Relaxed structures: Nb5Se2

In Nb5Se2, every Nb atom was replaced by V, Sb or W. Each began in the structure of Nb5Se2, and the atoms and the lattice relaxed within its symmetry.

Nb5Se2 (I4/mmm), relaxed in rVV10 (our DFT code):
{"group": "I4/mmm", "cell": {"a": 3.396, "c": 23.827}, "sites": [["Nb", "2a", 0, 0, 0], ["Nb", "4e", 0, 0, 0.1384], ["Nb", "4e", 0, 0, 0.4319], ["Se", "4e", 0, 0, 0.3098]]}

Nb5Se2 (I4/mmm), relaxed in rev-vdW-DF2 (VASP):
{"group": "I4/mmm", "cell": {"a": 3.366, "c": 23.356}, "sites": [["Nb", "2a", 0, 0, 0], ["Nb", "4e", 0, 0, 0.1402], ["Nb", "4e", 0, 0, 0.4311], ["Se", "4e", 0, 0, 0.3078]]}

Nb5Se2 (I4/mmm), relaxed in optPBE-vdW (VASP):
{"group": "I4/mmm", "cell": {"a": 3.38, "c": 23.967}, "sites": [["Nb", "2a", 0, 0, 0], ["Nb", "4e", 0, 0, 0.1367], ["Nb", "4e", 0, 0, 0.4326], ["Se", "4e", 0, 0, 0.3119]]}

Nb5Se2 (I4/mmm), relaxed in HSE06+D3(BJ) (our DFT code):
{"group": "I4/mmm", "cell": {"a": 3.308, "c": 21.918}, "sites": [["Nb", "2a", 0, 0, 0], ["Nb", "4e", 0, 0, 0.1492], ["Nb", "4e", 0, 0, 0.428], ["Se", "4e", 0, 0, 0.3003]]}

Nb5Se2 (I4/mmm), relaxed in optB88-vdW (SIESTA):
{"group": "I4/mmm", "cell": {"a": 3.381, "c": 23.873}, "sites": [["Nb", "2a", 0, 0, 0], ["Nb", "4e", 0, 0, 0.1363], ["Nb", "4e", 0, 0, 0.4328], ["Se", "4e", 0, 0, 0.3108]]}

V5Se2 (I4/mmm), relaxed in optPBE-vdW (VASP):
{"group": "I4/mmm", "cell": {"a": 3.15, "c": 22.663}, "sites": [["Se", "4e", 0, 0, 0.3196], ["V", "2a", 0, 0, 0], ["V", "4e", 0, 0, 0.1259], ["V", "4e", 0, 0, 0.4376]]}

Sb5Se2 (I4/mmm), unstable to distortion according to a learned potential, relaxed in optPBE-vdW (VASP):
{"group": "I4/mmm", "cell": {"a": 4.19, "c": 24.187}, "sites": [["Sb", "2a", 0, 0, 0], ["Sb", "4e", 0, 0, 0.1841], ["Sb", "4e", 0, 0, 0.4399], ["Se", "4e", 0, 0, 0.2991]]}

Sb5Se2 (I4/mmm), unstable to distortion according to a learned potential, relaxed in r2SCAN+D3(BJ) (our DFT code):
{"group": "I4/mmm", "cell": {"a": 4.112, "c": 23.62}, "sites": [["Sb", "2a", 0, 0, 0], ["Sb", "4e", 0, 0, 0.1836], ["Sb", "4e", 0, 0, 0.4399], ["Se", "4e", 0, 0, 0.2988]]}

W5Se2 (I4/mmm), relaxed in rev-vdW-DF2 (VASP):
{"group": "I4/mmm", "cell": {"a": 3.161, "c": 24.354}, "sites": [["Se", "4e", 0, 0, 0.3106], ["W", "2a", 0, 0, 0], ["W", "4e", 0, 0, 0.1299], ["W", "4e", 0, 0, 0.437]]}

W5Se2 (I4/mmm), relaxed in optPBE-vdW (VASP):
{"group": "I4/mmm", "cell": {"a": 3.194, "c": 24.795}, "sites": [["Se", "4e", 0, 0, 0.3126], ["W", "2a", 0, 0, 0], ["W", "4e", 0, 0, 0.1285], ["W", "4e", 0, 0, 0.4375]]}

W5Se2 (I4/mmm), relaxed in r2SCAN+D3(BJ) (our DFT code):
{"group": "I4/mmm", "cell": {"a": 3.161, "c": 24.158}, "sites": [["Se", "4e", 0, 0, 0.3114], ["W", "2a", 0, 0, 0], ["W", "4e", 0, 0, 0.1305], ["W", "4e", 0, 0, 0.4365]]}

W5Se2 (I4/mmm), relaxed in HSE06+D3(BJ) (our DFT code):
{"group": "I4/mmm", "cell": {"a": 3.128, "c": 23.443}, "sites": [["Se", "4e", 0, 0, 0.3076], ["W", "2a", 0, 0, 0], ["W", "4e", 0, 0, 0.1335], ["W", "4e", 0, 0, 0.435]]}

W5Se2 (I4/mmm), relaxed in optB88-vdW (SIESTA):
{"group": "I4/mmm", "cell": {"a": 3.202, "c": 24.625}, "sites": [["Se", "4e", 0, 0, 0.31], ["W", "2a", 0, 0, 0], ["W", "4e", 0, 0, 0.1283], ["W", "4e", 0, 0, 0.4372]]}

V5Se2 (I4/mmm), held on the lattice of Nb5Se2, relaxed in rVV10 (our DFT code):
{"group": "I4/mmm", "cell": {"a": 3.396, "c": 23.826}, "sites": [["Se", "4e", 0, 0, 0.3343], ["V", "2a", 0, 0, 0], ["V", "4e", 0, 0, 0.1165], ["V", "4e", 0, 0, 0.4437]]}

V5Se2 (I4/mmm), held on the lattice of Nb5Se2, relaxed in optPBE-vdW (VASP):
{"group": "I4/mmm", "cell": {"a": 3.38, "c": 23.967}, "sites": [["Se", "4e", 0, 0, 0.3362], ["V", "2a", 0, 0, 0], ["V", "4e", 0, 0, 0.1154], ["V", "4e", 0, 0, 0.4444]]}

V5Se2 (I4/mmm), held on the lattice of Nb5Se2, relaxed in r2SCAN+D3(BJ) (our DFT code):
{"group": "I4/mmm", "cell": {"a": 3.351, "c": 23.226}, "sites": [["Se", "4e", 0, 0, 0.333], ["V", "2a", 0, 0, 0], ["V", "4e", 0, 0, 0.1189], ["V", "4e", 0, 0, 0.4429]]}
